Relaxed structures: amorphous SiO2/HfO2 with an oxide layer of 75% Mg and 25% U

Each slab has the added oxide between SiO2 below and HfO2 above. Learned potentials melted, quenched and relaxed it. DFT then relaxed only its middle, for up to 12 steps.

A slab (Hf24Mg6O108Si24U2), relaxed in r2SCAN:
164
Lattice="10.5 0 0 0 10.5 0 0 0 29" pbc="T T F"
O 4.816 9.271 5.419
O 5.303 1.534 5.545
O 2.946 6.941 5.642
O 7.318 10.379 5.63
O 1.127 8.597 5.733
O 5.71 4.229 5.846
Si 5.718 0.02 5.993
O 1.994 0.681 6.062
O 5.503 6.865 6.127
Si 4.252 7.87 6.135
O 0.053 6.23 6.209
O 7.854 5.862 6.345
Si 1.434 7.113 6.328
O 9.991 10.393 6.336
Si 5.011 2.874 6.427
O 3.381 3.003 6.393
O 0.699 2.908 6.503
Si 8.499 0.38 6.642
O 8.59 2.023 6.62
Si 6.28 5.552 6.633
Si 1.025 9.971 6.561
Si 2.096 2.129 6.818
Si 9.253 5.872 7.177
Si 9.8 2.844 7.35
O 5.594 0.103 7.616
O 3.852 8.416 7.602
O 9.397 4.352 7.716
O 1.685 7.072 7.947
O 5.571 2.79 7.972
O 1.512 9.627 8.091
O 8.112 10.235 8.085
O 6.005 5.307 8.234
O 2.183 1.842 8.423
O 9.069 6.907 8.441
Si 2.499 8.381 8.483
O 10.091 1.973 8.686
Si 6.66 10.375 8.798
Si 5.738 3.947 9.111
O 6.291 8.93 9.48
Si 1.058 2.044 9.569
O 4.249 4.084 9.776
Mg 9.282 0.284 9.968
O 6.874 0.871 9.992
Si 9.156 7.389 10.017
O 2.819 8.492 10.025
O 6.891 3.7 10.189
O 9.46 8.931 10.182
O 1.613 3.392 10.29
O 0.733 0.884 10.623
Si 3.185 3.452 10.83
O 7.63 7.061 10.776
Si 6.473 8.227 10.934
O 10.075 6.517 11.028
O 3.632 1.936 11.21
O 5 7.58 11.267
Si 3.599 8.375 11.433
Mg 5.456 0.852 11.467
Si 6.842 3.519 11.838
Mg 2.283 0.672 11.868
O 3.957 9.894 12.03
O 3.108 4.427 12.134
O 6.907 9.267 12.101
O 5.715 4.614 12.281
O 6.567 2.067 12.356
O 8.269 4.105 12.414
Mg 8.59 6.069 12.382
Mg 0.568 7.494 12.416
O 2.497 7.908 12.499
Si 4.349 4.607 13.166
O 9.319 7.722 13.449
O 1.672 0.182 13.634
O 9.461 10.474 13.773
O 10.018 5.271 13.946
Hf 7.802 9.444 13.96
O 10.438 2.314 14.146
O 4.395 3.254 14.126
O 4.328 5.871 14.116
Hf 3.58 9.24 14.205
Si 0.297 0.693 14.383
O 5.366 8.35 14.375
U 8.94 3.73 14.545
O 7.413 5.984 14.492
O 6.985 3.256 14.725
O 6.713 0.313 14.889
O 2.571 7.961 15.172
Si 5.464 3.307 15.321
Hf 9.21 6.85 15.296
Hf 5.73 6.623 15.368
O 4.157 0 15.581
O 8.018 8.41 15.707
O 0.447 0.432 15.957
Si 5.623 0.459 16.067
O 5.343 4.591 16.285
O 9.072 4.948 16.319
O 0.324 7.289 16.256
O 5.356 2.086 16.408
O 8.79 2.49 16.463
Si 1.875 7.562 16.565
O 2.591 6.268 17.179
O 6.008 7.297 17.275
O 6.198 10.315 17.444
O 2.026 8.919 17.49
Mg 7.655 8.844 17.676
Hf 0.519 0.168 17.896
O 9.642 9.175 18.039
U 8.845 3.432 18.121
O 3.196 3.717 18.113
Hf 5.27 3.614 18.284
O 6.792 4.924 18.412
O 10.341 1.979 18.527
O 2.357 0.739 18.595
O 7.005 2.365 18.6
Hf 2.668 5.693 19.085
Hf 6.096 6.605 19.168
O 7.987 7.389 19.245
O 4.01 7.394 19.277
Hf 2.875 9.043 19.317
Hf 6.222 0.647 19.376
O 1.143 7.075 19.377
Hf 2.607 2.461 19.542
O 4.616 2.167 19.586
Hf 9.93 8.006 19.632
O 8.807 4.367 19.675
O 1.392 4.259 19.846
O 4.634 4.985 19.755
O 4.587 9.957 19.841
O 7.788 10.064 19.803
O 0.912 9.612 19.876
O 2.816 0.86 21.455
O 6.312 0.856 21.456
O 9.816 0.855 21.461
O 2.818 6.109 21.462
O 6.314 6.106 21.465
O 9.813 6.105 21.465
O 2.811 3.583 21.657
O 6.312 3.582 21.656
O 9.817 3.578 21.656
O 2.812 8.834 21.66
O 6.315 8.828 21.655
O 9.813 8.83 21.652
Hf 1.063 4.694 21.949
Hf 8.066 4.695 21.947
Hf 1.062 9.946 21.942
Hf 4.565 9.943 21.943
Hf 8.063 9.944 21.942
Hf 4.562 4.696 21.95
Hf 2.813 2.107 23.042
Hf 6.312 2.108 23.04
Hf 9.814 2.109 23.043
Hf 2.813 7.359 23.047
Hf 6.314 7.357 23.047
Hf 9.814 7.362 23.044
O 1.071 0.813 23.415
O 4.565 0.813 23.414
O 8.056 0.816 23.412
O 1.07 6.066 23.419
O 4.564 6.063 23.424
O 8.065 6.065 23.42
O 1.062 3.253 23.475
O 4.559 3.253 23.471
O 8.065 3.255 23.467
O 1.059 8.507 23.469
O 4.565 8.503 23.468
O 8.064 8.507 23.468

A slab (Hf24Mg6O108Si24U2), relaxed in r2SCAN:
164
Lattice="10.5 0 0 0 10.5 0 0 0 29" pbc="T T F"
O 3.835 1.949 5.433
O 5.42 7.312 5.431
O 4.566 9.791 5.515
O 7.179 9.641 5.593
O 4.214 4.76 5.68
O 2.009 0.063 5.866
O 0.617 8.298 5.923
O 9.753 10.49 5.925
O 2.869 7.014 5.97
Si 5.799 8.831 5.998
Si 3.579 0.453 6.076
O 0.619 5.64 6.059
Si 4.319 6.324 6.175
O 7.817 1.751 6.282
Si 3.627 3.347 6.279
Si 8.202 0.136 6.405
Si 0.658 9.84 6.421
O 2.006 3.444 6.456
Si 1.352 7.005 6.519
O 9.778 3.491 6.567
Si 0.667 4.243 6.889
Si 8.435 2.931 7.267
O 5.976 8.555 7.591
O 3.978 0.544 7.654
O 4.425 3.103 7.674
O 7.401 4.099 7.79
O 4.625 6.351 7.778
O 0.725 9.852 8.03
O 8.092 10.269 7.999
O 1.272 7.04 8.152
Si 4.677 1.736 8.513
O 0.771 4.534 8.487
O 8.822 2.155 8.634
Si 5.634 7.336 8.604
O 6.238 1.427 8.837
Si 7.788 0.97 9.048
O 6.863 6.361 9.053
Si 7.139 4.791 9.244
Si 1.518 5.753 9.188
O 3.036 5.153 9.404
Si 0.626 10.007 9.675
O 3.977 2.395 9.882
O 5.704 4.303 9.858
O 4.899 7.894 9.92
Si 4.099 4.067 10.028
O 8.52 4.528 10.094
O 0.185 0.932 10.183
O 9.984 8.942 10.321
O 2.046 9.621 10.394
O 0.609 5.881 10.509
O 7.91 0.771 10.665
Si 9.618 5.37 10.992
O 8.798 6.703 11.188
O 7.445 8.689 11.298
Si 8.998 8.252 11.381
O 5.503 10.314 11.457
O 3.716 4.203 11.609
Mg 9.684 1.056 11.756
Si 6.769 0.714 11.908
U 5.44 8.252 11.886
Si 2.472 10.012 11.942
O 3.027 0.934 12.279
O 6.23 2.149 12.36
Mg 4.276 2.315 12.351
O 9.88 4.731 12.418
O 5.332 6.15 12.389
O 3.51 8.783 12.36
O 1.079 9.856 12.848
Si 4.142 5.154 12.909
O 9.472 8.442 12.971
O 9.161 2.33 13.053
O 7.667 0.229 13.167
Si 9.935 3.627 13.576
O 3.114 6.078 13.684
O 6.155 8.403 13.73
O 1.025 3.229 13.755
O 4.523 3.847 13.823
Si 0.294 8.922 13.905
Mg 7.483 2.054 14.1
Mg 8.024 9.192 14.267
O 1.115 7.777 14.631
O 9.215 4.09 14.957
O 9.965 9.848 14.977
O 6.867 5.623 15.146
Si 1.492 3.212 15.306
O 5.955 2.169 15.388
O 2.859 2.339 15.641
Hf 2.428 6.56 15.581
U 5.805 7.011 15.605
O 1.671 4.741 15.738
Hf 4.515 3.495 15.806
O 4.171 8.002 15.9
O 7.654 8.278 15.932
O 8.317 1.493 16.058
O 0.354 2.377 16.092
O 4.309 5.459 16.099
Hf 10.074 0.515 16.656
Hf 9.133 3.556 16.938
Hf 6.635 1.492 17.185
O 1.41 0 17.358
O 1.852 7.137 17.467
O 4.732 2.453 17.641
O 6.453 10.048 17.637
O 7.23 3.399 17.726
O 6.401 6.916 17.68
Hf 2.693 1.518 17.823
Hf 7.95 8.397 17.948
O 2.141 3.347 18.062
O 10.13 4.749 18.115
O 9.308 9.944 18.128
Mg 2.726 8.818 18.229
O 9.782 2.117 18.272
O 3.776 0.071 18.579
O 9.342 7.246 18.6
O 4.455 4.913 19.069
Hf 0.648 6.703 19.059
O 4.314 8.218 19.248
Hf 0.653 3.344 19.29
Hf 5.805 3.512 19.321
Hf 5.421 6.578 19.393
Hf 5.446 9.967 19.397
O 6.38 1.453 19.541
Mg 0.386 10.252 19.46
O 1.581 1.452 19.721
O 1.399 8.525 19.721
O 6.898 8.477 19.783
O 1.499 5.094 19.912
O 6.901 5.066 19.875
O 0.37 10.257 21.446
O 5.62 10.252 21.443
O 0.373 3.248 21.452
O 5.619 3.264 21.45
O 0.377 6.751 21.453
O 5.622 6.754 21.451
O 2.897 3.258 21.65
O 8.147 3.257 21.645
O 2.9 6.755 21.646
O 8.152 6.752 21.64
O 2.897 10.256 21.638
O 8.144 10.253 21.65
Hf 1.782 1.506 21.932
Hf 7.035 1.506 21.932
Hf 1.784 5.006 21.938
Hf 7.031 5.006 21.935
Hf 1.785 8.506 21.93
Hf 7.033 8.501 21.932
Hf 4.368 3.257 23.036
Hf 9.618 3.253 23.034
Hf 4.37 6.756 23.036
Hf 9.617 6.752 23.033
Hf 4.368 10.255 23.026
Hf 9.62 10.253 23.031
O 0.411 1.501 23.406
O 5.661 1.507 23.399
O 0.411 5.001 23.408
O 5.662 5.009 23.41
O 0.412 8.508 23.4
O 5.662 8.506 23.403
O 3.221 1.504 23.457
O 8.472 1.506 23.459
O 3.221 5.009 23.467
O 8.47 5.006 23.462
O 3.221 8.509 23.457
O 8.471 8.499 23.459

A slab (Hf24Mg6O108Si24U2), relaxed in r2SCAN:
164
Lattice="10.5 0 0 0 10.5 0 0 0 29" pbc="T T F"
O 3.696 0.195 5.462
O 1.957 2.213 5.5
O 0.95 10.071 5.549
O 6.264 9.827 5.662
O 7.103 7.134 5.836
O 8.821 9.131 5.845
Si 2.177 0.62 5.922
O 6.562 4.452 5.93
O 9.173 5.46 5.926
O 1.336 4.87 6.016
O 0.394 7.495 6.177
Si 5.102 0.3 6.319
O 3.919 3.954 6.275
Si 7.304 8.705 6.29
Si 10.387 9.056 6.333
O 5.554 1.892 6.439
Si 2.313 3.588 6.366
Si 7.601 5.665 6.373
Si 0.138 5.901 6.527
Si 5.445 3.518 6.733
O 2.238 0.575 7.531
O 4.855 10.169 7.803
O 2.057 3.175 7.914
O 6.982 8.707 7.904
O 10.259 9.547 7.876
O 7.612 5.646 7.995
O 0.058 5.784 8.141
O 5.776 3.847 8.323
Si 1.889 1.726 8.598
O 4.657 7.613 8.708
Si 5.565 8.991 8.669
O 0.335 1.472 8.995
O 2.207 6.588 9.04
Si 6.919 4.729 9.127
Si 10.296 10.442 9.204
Si 0.944 5.685 9.507
Si 3.329 7.572 9.609
O 2.875 9.086 9.632
O 8.764 10.473 9.696
O 2.773 1.238 9.886
O 6.608 1.543 9.938
O 8.105 4.019 9.924
O 1.56 4.278 10.144
O 6.035 5.563 10.224
O 5.625 9.454 10.242
O 0.726 9.982 10.448
Si 7.879 0.919 10.631
Si 2.335 10.256 10.616
Mg 5.196 2.534 10.806
O 0.07 6.266 10.761
O 3.799 6.937 11.025
O 3.991 4.33 11.303
Si 4.851 5.744 11.306
O 8.814 1.998 11.429
Si 8.22 3.517 11.477
Si 2.322 3.969 11.59
Si 5.649 10.127 11.716
O 7.317 10.441 11.914
O 2.97 10.099 12.037
O 6.708 3.437 12.078
O 5.082 1.085 12.172
O 2.429 2.556 12.235
O 9.309 4.449 12.235
Si 0.008 5.569 12.25
O 1.531 5.021 12.564
O 5.431 6.201 12.751
O 9.321 8.854 12.855
O 5.482 8.973 12.857
Mg 3.129 1.108 13.275
O 10.192 6.539 13.482
Mg 6.119 2.306 13.572
Si 5.176 7.574 13.653
U 8.243 9.659 13.991
O 3.76 7.532 14.419
O 1.982 0.186 14.649
O 9.766 0.427 14.635
O 6.506 7.466 14.608
O 4.628 1.656 14.733
O 7.06 3.506 14.845
O 6.895 0.415 14.903
O 4.864 5.051 15.283
Mg 2.85 9.098 15.3
Si 0.707 0.86 15.355
O 0.94 2.458 15.354
U 6.727 5.337 15.392
Hf 10.38 6.71 15.419
O 8.799 8.434 15.624
Si 5.427 0.674 15.709
Mg 3.084 5.996 15.659
O 8.593 5.572 15.838
O 1.114 5.241 15.871
O 1.199 8.139 15.881
O 4.77 9.73 15.976
O 0.581 0.378 16.946
Hf 1.335 3.446 17.012
O 5.808 1.51 17.101
O 3.152 4.564 17.225
O 6.446 6.958 17.334
O 3.417 7.082 17.3
O 2.961 2.071 17.442
O 6.471 4.226 17.454
O 9.964 7.122 17.524
O 9.997 2.788 17.649
Hf 8.146 8.275 17.591
O 2.819 9.531 17.612
Hf 4.616 3.306 17.73
Hf 4.688 8.617 17.831
Hf 0.872 8.826 17.846
Mg 8.178 3.293 17.86
O 6.662 9.561 17.944
O 9.398 9.641 18.305
Hf 10.137 1.064 18.817
O 1.159 4.848 18.759
Hf 2.982 5.941 18.88
Hf 2.816 0.679 18.951
Hf 6.286 0.716 19.009
Hf 6.488 5.794 19.006
O 8.343 4.801 19.08
Hf 10.019 5.875 19.093
O 8.1 1.757 19.219
O 4.684 4.773 19.203
O 4.598 10.096 19.256
O 1.288 2.138 19.448
O 4.798 2.143 19.411
O 8.135 7.316 19.422
O 1.288 7.371 19.373
O 1.14 10.156 19.38
O 4.787 7.326 19.452
O 2.97 0.948 21.078
O 6.475 0.948 21.078
O 9.973 0.947 21.079
O 2.978 6.199 21.078
O 6.479 6.198 21.075
O 9.975 6.197 21.077
O 2.978 3.475 21.278
O 6.48 3.477 21.275
O 9.978 3.476 21.277
O 2.977 8.727 21.273
O 6.476 8.726 21.27
O 9.978 8.725 21.273
Hf 1.227 2.364 21.564
Hf 4.73 2.365 21.563
Hf 8.228 2.363 21.564
Hf 1.228 7.614 21.56
Hf 4.726 7.614 21.558
Hf 8.227 7.614 21.558
Hf 2.979 4.949 22.665
Hf 9.978 4.949 22.665
Hf 6.48 4.953 22.663
Hf 2.976 10.201 22.663
Hf 6.476 10.198 22.662
Hf 9.975 10.2 22.663
O 1.224 0.995 23.037
O 4.724 0.996 23.035
O 8.225 0.996 23.039
O 1.228 6.245 23.033
O 4.73 6.246 23.032
O 8.227 6.249 23.036
O 1.227 3.803 23.092
O 4.731 3.806 23.089
O 8.228 3.807 23.089
O 1.226 9.055 23.085
O 4.727 9.054 23.086
O 8.224 9.055 23.082

A slab (Hf24Mg6O108Si24U2), relaxed in r2SCAN:
164
Lattice="10.5 0 0 0 10.5 0 0 0 28" pbc="T T F"
O 8.274 3.358 5.038
O 6.327 1.685 5.12
O 5.627 4.313 5.354
O 10.084 5.055 5.448
O 4.597 10.316 5.48
O 1.891 0.118 5.579
Si 6.782 3.162 5.61
O 0.167 2.249 5.753
Si 9.652 3.538 5.894
O 1.067 7.062 5.9
O 9.02 7.674 5.92
O 9.786 10.264 5.879
Si 5.993 0.391 6.047
O 7.184 9.766 5.982
O 3.271 8.268 6.12
O 3.303 5.57 6.195
Si 3.222 9.884 6.2
Si 0.534 0.724 6.282
Si 10.114 6.482 6.258
Si 8.67 9.215 6.41
Si 4.653 4.762 6.619
Si 2.508 6.942 6.612
O 6.888 3.154 7.238
O 4.352 3.371 7.456
O 9.363 3.619 7.477
O 5.704 0.952 7.571
O 5.41 5.811 7.585
O 9.987 6.098 7.85
O 3.261 10.345 7.752
O 0.81 0.624 7.912
Si 5.638 2.513 8.044
O 8.748 9.251 8.032
O 2.224 7.022 8.204
Si 9.175 4.836 8.516
O 6.569 7.898 8.53
Si 2.168 0.381 8.801
O 7.698 5.417 8.78
Si 6.348 6.304 8.785
Si 7.654 8.936 9.177
O 2.582 1.843 9.38
O 2.15 4.516 9.378
O 5.8 2.901 9.567
Si 1.931 6.175 9.566
O 6.887 10.279 9.734
O 9.623 4.214 9.955
O 2.093 9.836 10.022
O 0.603 6.649 10.241
Si 2.399 3.181 10.265
O 5.827 6.156 10.352
O 8.338 8.285 10.485
O 3.156 6.497 10.591
O 4.538 10.327 10.899
Si 6.123 0.084 11.12
Si 5.376 2.963 11.103
O 3.778 3.188 11.191
O 1.127 3.002 11.284
Si 10.112 3.73 11.427
Si 3.007 9.921 11.359
O 6.274 1.671 11.643
Si 5.801 5.798 11.931
O 9.556 10.204 11.94
O 6.074 4.144 11.994
Mg 0.071 6.812 12.005
Si 8.585 8.982 11.957
O 9.284 2.525 12.107
Si 3.047 6.892 12.144
O 3.161 8.522 12.159
O 6.951 9.653 12.239
O 2.192 0.39 12.382
O 10.242 4.942 12.477
Mg 0.177 1.075 12.558
O 4.4 6.184 12.731
O 9.105 7.771 12.888
O 1.809 6.405 13.022
O 6.713 6.538 13.003
Mg 7.655 2.73 13.209
O 4.824 0.551 13.314
Mg 0.948 4.981 14.065
Mg 8.344 6.352 14.06
O 8.22 4.28 14.185
O 1.333 8.776 14.3
U 6.031 10.258 14.41
O 0.62 0.873 14.604
O 4.466 8.785 14.58
U 2.437 10.163 14.558
O 7.153 1.563 14.826
Hf 5.516 6.991 14.892
O 7.171 9.001 15.008
O 3.4 1.245 15.067
O 0.14 3.374 15.216
O 9.969 5.8 15.334
Si 9.264 4.237 15.381
O 4.037 5.969 15.619
O 7.167 6.378 15.663
Hf 0.415 1.587 16.466
O 5.497 0.274 16.608
O 1.998 0.225 16.732
O 8.533 3.553 16.685
O 9.059 0.913 16.906
O 1.965 8.187 16.904
O 9.135 8.502 16.909
Hf 7.173 1.666 16.974
O 2.095 2.775 16.975
O 5.401 2.863 16.951
Hf 0.115 7.156 17.035
O 5.296 7.867 17.002
Hf 3.777 1.552 17.17
Hf 3.461 6.835 17.313
O 1.587 5.696 17.424
Mg 7.516 6.981 17.473
O 9.362 6.017 18.008
O 7.163 0.187 18.418
O 6.949 5.355 18.445
Hf 5.523 9.349 18.395
Hf 9.031 9.772 18.427
Hf 2.02 4.074 18.48
Hf 5.468 4.115 18.54
O 3.84 5.288 18.526
Hf 1.932 9.541 18.493
O 3.788 0.103 18.558
O 0.319 0.288 18.55
Hf 8.755 4.276 18.586
O 0.134 3.309 18.839
O 7.217 2.817 18.902
O 0.291 8.175 18.925
O 3.703 2.785 18.957
O 3.659 8.12 18.981
O 7.218 8.238 18.967
O 1.951 4.069 20.608
O 5.452 4.073 20.609
O 8.943 4.074 20.61
O 1.951 9.318 20.603
O 5.452 9.322 20.605
O 8.942 9.322 20.604
O 1.954 1.543 20.799
O 5.456 1.545 20.804
O 8.954 1.546 20.802
O 1.953 6.792 20.8
O 5.454 6.794 20.805
O 8.952 6.795 20.802
Hf 0.204 2.658 21.09
Hf 3.704 2.658 21.09
Hf 7.203 2.663 21.093
Hf 0.204 7.906 21.086
Hf 3.705 7.907 21.087
Hf 7.203 7.912 21.09
Hf 1.954 0.071 22.186
Hf 5.455 0.072 22.19
Hf 8.953 0.073 22.188
Hf 1.954 5.321 22.19
Hf 5.454 5.322 22.194
Hf 8.952 5.324 22.193
O 0.205 1.218 22.615
O 3.703 1.217 22.616
O 7.205 1.22 22.616
O 0.202 4.027 22.561
O 3.704 4.027 22.563
O 7.201 4.029 22.572
O 0.204 6.469 22.616
O 3.703 6.469 22.617
O 7.205 6.471 22.618
O 0.201 9.277 22.556
O 3.703 9.276 22.558
O 7.202 9.278 22.566

A slab (Hf24Mg6O108Si24U2), relaxed in r2SCAN:
164
Lattice="10.5 0 0 0 10.5 0 0 0 29" pbc="T T F"
O 10.432 10.447 5.205
O 2.629 0.649 5.306
O 0.204 5.222 5.303
O 7.85 9.579 5.329
O 2.8 4.302 5.423
O 0.784 2.546 5.484
O 5.471 4.987 5.535
O 8.093 5.905 5.495
O 6.049 7.687 5.688
O 9.876 7.841 5.657
O 5.212 10.276 5.702
Si 1.084 0.961 5.787
Si 1.238 4.073 5.885
Si 9.383 9.387 5.899
O 4.524 2.376 6.019
Si 6.55 6.152 6.002
Si 9.622 6.257 6.004
Si 4.257 4.004 6.118
Si 6.425 9.243 6.086
Si 4.026 0.804 6.175
O 1.032 0.646 7.375
O 1.184 4.244 7.497
O 9.28 9.691 7.504
O 6.723 6.075 7.596
O 9.85 6.064 7.623
O 3.598 0.367 7.708
O 4.113 4.438 7.676
O 6.734 9.429 7.689
Si 2.177 0.593 8.497
O 7.815 1.216 8.543
Si 0.467 5.274 8.517
Si 8.024 10.09 8.452
O 5.628 2.714 8.822
Si 4.893 4.081 9.089
Si 6.727 6.43 9.121
O 1.502 6.254 9.302
O 2.195 1.966 9.395
O 1.587 10.025 9.549
Si 6.926 2.075 9.627
O 6.067 5.065 9.618
O 5.762 7.627 9.637
O 10.203 4.467 9.654
O 8.181 6.744 9.712
O 8.047 9.421 9.939
O 7.978 3.198 10.089
O 10.245 8.239 10.258
O 4.217 3.933 10.575
O 3.688 6.438 10.611
Si 8.671 8.037 10.562
Si 2.103 6.676 10.742
Si 1.49 2.241 10.844
Si 9.388 3.603 10.765
Si 0.928 9.196 10.754
O 6.365 1.26 10.871
O 10.362 2.227 10.876
Si 4.977 7.344 11.036
O 2.122 8.226 11.15
O 1.882 3.664 11.442
Mg 5.438 10.347 11.571
O 2.187 1.17 11.878
Si 4.917 4.671 11.86
O 5.75 6.133 11.861
O 4.805 8.647 11.868
O 9.096 4.403 12.106
O 1.461 6.016 12.088
O 8.361 7.719 12.103
O 0.427 9.893 12.159
O 6.043 3.83 12.628
Si 2.016 4.623 12.703
Mg 7.667 5.514 12.79
O 3.656 4.876 12.953
Si 1.411 0.363 13.065
O 5.497 0.347 13.445
Mg 5.99 2.224 13.602
Mg 9.322 8.006 13.714
O 0.602 1.329 14.042
O 2.561 10.115 13.967
O 1.37 4.114 14.064
O 5.97 5.837 14.396
O 0.729 8.067 14.364
O 4.124 2.781 14.497
O 8.554 6.372 14.64
Si 5.648 9.782 14.648
O 7.108 9.073 14.692
O 4.681 8.466 14.952
Mg 3.458 1.03 15.163
U 4.707 4.548 15.224
U 2.401 8.228 15.348
Hf 0.664 2.81 15.408
O 6.422 3.242 15.368
O 2.925 6.163 15.431
O 9.235 2.792 15.664
Hf 6.664 7.327 15.677
O 5.23 0.285 15.898
O 2.16 1.824 16.37
Hf 9.519 5.976 16.421
O 2.156 9.713 16.571
O 0.638 4.585 16.721
Hf 7.694 2.786 16.843
O 5.489 6.037 16.831
O 0.737 7.217 16.805
O 8.262 7.508 16.809
O 3.632 4.018 16.932
O 7.777 0.8 17.276
O 8.169 4.724 17.302
Hf 2.275 5.6 17.446
O 3.18 7.541 17.593
O 5.995 8.54 17.584
Hf 5.803 0.23 17.87
O 0.088 1.181 17.942
Hf 2.058 0.786 18.11
O 5.782 2.461 18.113
O 3.989 0.392 18.481
Hf 4.858 7.118 18.508
O 9.517 6.387 18.648
Mg 7.826 8.042 18.621
Hf 0.469 7.946 18.678
O 9.392 9.175 18.771
Hf 9.032 0.675 18.889
O 3.909 5.378 18.906
O 8.51 2.748 18.95
Hf 4.284 3.407 19.026
O 2.438 2.59 19.234
O 1.443 6.205 19.225
Hf 8.593 4.733 19.297
O 1.442 9.627 19.303
O 7.012 10.029 19.412
O 6.984 6.154 19.478
O 5.117 7.862 20.585
O 10.278 0.904 20.849
O 10.228 4.489 20.756
O 5.131 4.161 20.852
O 10.427 7.842 20.934
O 5.211 0.962 21.035
O 2.476 4.466 21.037
O 2.399 7.928 20.978
O 2.416 0.809 21.123
Hf 1.576 2.673 21.265
O 7.671 4.166 21.327
Hf 1.369 6.128 21.284
Hf 1.288 9.624 21.348
Hf 6.403 9.622 21.271
Hf 6.612 5.992 21.454
O 7.647 8.018 21.498
O 7.722 0.534 21.923
Hf 6.523 2.471 22.413
Hf 3.886 7.901 22.392
Hf 9.25 4.352 22.511
Hf 4.005 4.601 22.546
Hf 9.308 7.693 22.549
Hf 3.938 0.714 22.645
Hf 9.483 1.014 22.644
O 3.162 2.678 22.715
O 0.246 2.677 22.791
O 5.234 6.43 22.828
O 5.181 9.437 22.841
O 0.056 6.104 22.853
O 2.743 6.218 22.882
O 8.116 6.044 22.972
O 2.631 9.561 22.954
O 10.154 9.589 22.997
O 5.694 3.957 23.332
O 8.334 2.624 23.353
O 5.464 1.404 23.653

A slab (Hf24Mg6O108Si24U2), relaxed in r2SCAN:
164
Lattice="10.5 0 0 0 10.5 0 0 0 29" pbc="T T F"
O 8.019 7.15 5.426
O 6.321 9.27 5.532
O 5.318 6.712 5.678
O 4.869 4.063 5.819
O 8.17 0.663 5.882
Si 6.573 7.713 6.004
O 5.598 1.404 6.053
O 0.346 6.641 6.074
O 3.066 2.214 6.232
Si 6.651 0.181 6.318
O 2.818 5.676 6.325
Si 4.449 5.534 6.419
O 0.367 1.914 6.47
Si 9.285 6.987 6.465
Si 4.62 2.615 6.551
Si 9.27 1.555 6.747
O 8.524 3.012 6.651
O 1.88 10.378 6.797
Si 1.857 1.486 7.029
Si 1.638 6.504 7.075
O 9.398 8.479 7.117
O 8.886 5.684 7.347
O 2.342 7.92 7.395
O 6.735 7.722 7.624
Si 8.494 4.187 7.763
O 6.513 10.289 7.917
O 4.791 5.529 8.014
Si 1.972 9.331 8.03
O 9.37 0.597 8.07
O 4.869 2.918 8.153
Si 9.541 9.507 8.373
O 7.057 4.287 8.464
O 1.124 5.967 8.542
O 2.27 1.735 8.617
Si 6.81 8.898 8.734
O 9.59 3.572 8.791
Si 5.484 4.293 8.808
O 0.569 9.319 8.866
O 3.149 9.835 9.022
O 8.37 9.026 9.397
Si 2.874 0.774 9.773
O 5.993 8.721 10.107
Si 0.955 5.965 10.161
O 4.131 1.607 10.294
Si 9.611 3.563 10.446
O 5.462 4.421 10.398
O 10.447 7.058 10.626
O 2.488 6.199 10.722
O 0.432 4.503 10.767
O 1.9 0.443 11.027
O 8.145 4.096 11.001
O 9.818 2.127 11.139
Mg 9.225 8.289 11.188
Si 6.598 3.903 11.471
O 6.209 2.331 11.716
Si 6.104 8.137 11.651
Si 4.649 1.815 11.807
O 4.723 7.3 11.783
Si 3.127 7.056 11.939
O 7.583 7.537 11.938
O 10.349 9.74 11.965
O 2.356 8.484 12.086
Si 1.485 9.818 12.154
O 4.424 0.327 12.399
O 3.805 2.824 12.735
O 6.233 4.776 12.768
Hf 10.255 1.273 12.879
O 6.184 9.166 12.948
Mg 2.294 3.961 13.136
O 2.848 6.131 13.24
O 1.483 0.177 13.565
O 0.466 3.083 13.597
Si 5.105 10.162 13.718
Mg 7.633 7.983 14.046
O 8.818 0.86 14.057
O 8.407 4.701 14.148
Si 6.816 4.966 14.268
O 5.84 0.946 14.425
O 4.091 9.381 14.632
Mg 4.463 2.696 14.68
O 6.639 6.48 14.771
O 3.099 4.189 14.974
Hf 9.997 4.094 15.057
O 0.681 5.77 15.068
O 6.108 3.781 15.187
O 9.477 7.929 15.178
Hf 2.79 6.014 15.26
Mg 2.584 10.321 15.354
Hf 7.527 0.502 15.573
O 7.105 9.153 15.565
O 3.078 1.756 15.778
O 1.802 8.287 15.93
O 8.668 2.807 16.173
O 0.706 3.118 16.392
O 4.293 6.697 16.351
U 0.07 7.28 16.577
Mg 6.287 7.337 16.551
Si 2.182 2.511 16.87
O 6.183 1.254 17.052
Hf 6.781 3.323 17.133
O 9.459 5.595 17.102
O 8.906 0.434 17.265
O 6.505 5.319 17.408
O 1.8 6.29 17.419
O 3.284 10.102 17.358
Hf 3.426 8.115 17.529
O 1.395 1.321 17.724
Hf 9.931 2.22 17.823
O 2.749 3.634 17.894
O 8.304 8.14 18.008
O 5.359 8.669 17.996
O 0.243 9.008 18.23
Hf 5.254 0.109 18.48
O 8.258 3.248 18.605
O 5.507 3.26 18.692
O 0.177 3.7 19.047
U 8.931 9.659 18.963
Hf 1.796 4.986 19.069
Hf 5.446 5.112 19.135
Hf 8.98 5.068 19.102
Hf 1.946 10.296 19.069
O 2.61 8.461 19.23
O 7.143 0.168 19.405
O 10.345 0.722 19.547
O 3.625 5.888 19.528
O 3.675 0.78 19.6
O 0.125 6.184 19.602
O 7.221 5.962 19.712
O 1.878 4.837 21.259
O 5.373 4.838 21.262
O 8.883 4.841 21.261
O 1.873 10.088 21.254
O 5.383 10.089 21.255
O 8.878 10.09 21.254
O 1.882 2.116 21.442
O 5.376 2.117 21.448
O 8.879 2.116 21.448
O 5.378 7.364 21.45
O 1.879 7.362 21.452
O 8.876 7.365 21.45
Hf 0.13 0.997 21.735
Hf 3.628 0.999 21.733
Hf 7.128 0.999 21.736
Hf 0.127 6.246 21.744
Hf 3.628 6.245 21.744
Hf 7.127 6.249 21.741
Hf 1.88 3.581 22.84
Hf 5.377 3.581 22.843
Hf 8.881 3.581 22.841
Hf 1.878 8.832 22.839
Hf 5.379 8.833 22.838
Hf 8.878 8.836 22.839
O 0.132 4.874 23.219
O 3.624 4.872 23.218
O 7.128 4.875 23.212
O 0.127 10.126 23.209
O 3.626 10.123 23.201
O 7.13 10.128 23.21
O 0.132 2.432 23.261
O 3.628 2.429 23.268
O 7.128 2.435 23.264
O 0.126 7.684 23.267
O 3.63 7.682 23.27
O 7.126 7.685 23.268
